Relaxed surfaces of N3Ti4C4Ta3 (R-3m)

Miller indices refer to the conventional cell with roughly a = 3.1 Å, c = 52.7 Å. A slab's termination, or an adsorbate's site, needn't be the most stable one. Unless it was free, the lattice is the bulk crystal's, which may come from another functional.

A (0 1 -1 14) slab (20 C, 15 N, 15 Ta and 20 Ti atoms), relaxed in r2SCAN:
70
Lattice="3.0821 0 0 0 21.5174 0 0 0 23.794" pbc="T T F"
C 0 3.101 7.344
C 0 21.425 7.328
C 0 18.221 7.435
Ta 1.541 1.508 7.519
C 0 6.26 7.496
Ta 1.541 4.695 7.582
N 0 9.263 7.649
N 0 15.128 7.642
Ta 1.541 19.825 7.56
Ti 1.541 7.739 7.736
N 0 12.206 7.677
Ti 1.541 16.697 7.675
Ti 1.541 10.713 7.823
Ti 1.541 13.674 7.82
C 1.541 1.521 9.606
Ta 0 21.452 9.638
Ta 0 3.107 9.672
C 1.541 4.681 9.661
Ti 0 6.177 9.737
N 1.541 7.705 9.744
C 1.541 16.712 9.735
Ta 0 18.284 9.693
C 1.541 19.876 9.663
Ti 0 9.215 9.791
N 1.541 10.684 9.818
Ti 0 12.153 9.83
N 1.541 13.67 9.794
Ti 0 15.226 9.801
Ta 1.541 1.557 11.849
Ti 1.541 4.637 11.82
C 0 3.136 11.858
N 0 6.175 11.851
Ti 1.541 7.663 11.884
N 0 9.156 11.897
Ti 1.541 10.649 11.91
N 0 12.138 11.943
C 0 15.177 11.936
Ta 1.541 16.756 11.945
C 0 18.342 11.93
Ta 1.541 19.915 11.897
C 0 21.487 11.864
Ti 1.541 13.676 11.974
Ti 0 3.086 13.993
N 1.541 4.643 14
Ti 0 6.16 13.964
N 1.541 7.629 13.976
Ti 0 9.097 14.003
Ta 0 0.028 14.101
C 1.541 1.6 14.059
N 1.541 10.608 14.05
Ti 0 12.135 14.057
C 1.541 13.632 14.132
Ta 0 15.205 14.122
C 1.541 19.954 14.131
C 1.541 16.792 14.188
Ta 0 18.378 14.156
Ti 1.541 4.639 15.974
Ti 1.541 7.6 15.971
Ti 1.541 1.616 16.119
N 0 6.106 16.117
N 0 9.05 16.144
Ti 1.541 10.574 16.058
N 0 3.185 16.152
Ta 1.541 13.617 16.212
Ta 1.541 20.005 16.234
C 0 12.053 16.298
Ta 1.541 16.804 16.275
C 0 0.091 16.359
C 0 15.212 16.45
C 0 18.404 16.466

A (0 1 -1 11) slab (20 C, 15 N, 15 Ta and 20 Ti atoms), relaxed in r2SCAN with the first 25 atoms held:
70
Lattice="3.0821 0 0 1.541 20.0905 0 0 0 26.3593" pbc="T T F"
C 3.082 14.358 11.171
Ti 1.541 12.869 11.359
N 3.082 11.342 11.526
Ti 1.541 9.863 11.72
N 3.082 8.388 11.916
Ti 1.541 6.913 12.112
N 3.082 5.435 12.306
Ti 1.541 3.907 12.473
C 3.082 2.418 12.661
Ta 1.541 0.85 12.805
C 1.541 19.357 12.94
Ta 3.082 17.783 13.082
C 1.541 16.21 13.223
Ta 3.082 14.626 13.358
C 1.541 13.058 13.502
Ti 3.082 11.569 13.69
N 1.541 10.041 13.857
Ti 3.082 8.563 14.051
N 1.541 7.088 14.247
Ti 3.082 5.613 14.443
N 1.541 4.134 14.637
Ti 3.082 2.607 14.804
C 1.541 1.118 14.992
Ta 1.541 19.64 15.136
C 3.082 18.056 15.272
N 3.082 7.97 7.696
Ti 1.541 9.256 7.734
C 3.082 4.992 7.947
Ti 1.541 6.436 8.019
C 3.081 1.889 8.159
Ta 1.54 3.472 8.226
C 1.541 18.845 8.415
Ta 1.54 0.344 8.476
C 1.541 15.684 8.766
Ta 3.082 17.285 8.773
Ti 3.083 14.206 9.122
N 1.541 12.621 9.215
Ti 3.082 11.254 9.451
N 1.541 9.659 9.639
Ti 3.082 8.174 9.865
N 1.541 6.676 10.009
Ti 3.082 5.188 10.209
C 1.541 3.697 10.294
Ta 3.082 2.142 10.492
C 1.541 0.57 10.559
Ta 1.541 19.095 10.724
C 3.082 17.519 10.862
Ta 1.541 15.935 11.014
Ta 1.541 16.48 15.434
C 3.082 14.913 15.598
Ta 1.541 13.342 15.675
C 3.082 11.789 15.866
Ti 1.541 10.293 15.967
N 3.082 8.807 16.162
Ti 1.541 7.355 16.302
N 3.082 5.826 16.529
N 3.082 2.819 16.915
Ti 1.541 4.214 16.891
Ti 1.541 1.258 17.04
Ta 3.082 18.287 17.369
C 1.541 19.882 17.388
Ta 3.083 15.15 17.682
C 1.541 16.732 17.741
Ta 3.083 12.024 17.939
C 1.542 13.604 18.005
Ti 3.082 9.03 18.154
C 1.541 10.519 18.214
N 1.541 7.612 18.418
Ti 3.082 6.072 18.475
N 1.541 4.888 18.665
